Relaxed point defects in ZnBeSe2 (Pna21)

Each is one defect in a periodic cell, named by the atoms that it adds and removes. Nearby atoms may have rearranged, and its site needn't be the most stable one. Unless it was free, the lattice is the bulk crystal's, which may come from another functional.

Li in place of one Be atom (Be15LiSe32Zn16, charge -1), relaxed in r2SCAN+rVV10:
64
Lattice="-6.5593 -7.6203 6.2619 6.5593 -7.6203 6.2619 -6.5593 7.6203 6.2619" pbc="T T T"
Se 0.625 -2.729 2.438
Be -0.516 -0.937 3.197
Se -3.731 -2.983 5.37
Se -0.483 -0.84 5.428
Se -3.762 -6.553 5.539
Se 2.654 -6.547 5.584
Se -0.592 -4.858 5.573
Se -3.927 1.073 5.564
Be -2.714 -4.781 6.242
Be 3.772 -4.706 6.245
Be 0.534 -6.666 6.251
Li -6.031 -6.643 6.259
Zn -6.007 -2.868 6.26
Zn 0.567 -2.847 6.284
Zn -2.751 -0.952 6.273
Be -6.046 0.958 6.26
Be -2.781 2.862 6.27
Zn -6.004 4.755 6.255
Se 0.444 -6.774 8.493
Se -2.83 -4.664 8.499
Se 3.723 -4.645 8.503
Se -6.117 0.841 8.5
Se -2.862 2.971 8.5
Se -6.12 -6.791 8.637
Se 0.642 -10.362 8.705
Se -2.635 -8.686 8.707
Se 3.922 -8.683 8.711
Se -5.926 -2.762 8.703
Se 0.645 -2.76 8.703
Se -2.671 -1.07 8.695
Be -3.813 -10.463 9.387
Be 2.766 -10.467 9.396
Be -0.512 -8.574 9.39
Zn -3.87 -6.682 9.429
Zn 2.708 -6.672 9.385
Zn -7.134 -4.778 9.43
Zn -0.58 -4.756 9.409
Be -3.802 -2.869 9.389
Be -7.064 -0.97 9.389
Be -0.544 -0.998 9.394
Zn -3.859 0.945 9.415
Zn -7.125 2.876 9.4
Se -3.767 -10.544 11.626
Se -0.437 -8.445 11.628
Se -10.282 -2.959 11.642
Se -3.742 -2.989 11.629
Se -6.961 -0.859 11.624
Se -0.499 -0.949 11.573
Se -0.731 -12.373 11.799
Se -0.641 -4.894 11.843
Se -3.919 -6.559 11.871
Se -7.216 -4.868 11.87
Zn -2.691 -8.564 12.533
Be -2.765 -4.768 12.528
Zn -5.979 -2.879 12.541
Zn -2.69 -0.962 12.522
Zn -9.223 -0.934 12.524
Be -6.056 -6.66 12.563
Se -6.116 -6.784 14.799
Se -2.824 -4.639 14.759
Se -2.632 -8.697 14.962
Be -3.791 -10.479 15.665
Zn -3.827 -6.673 15.673
Zn -7.157 -4.74 15.673
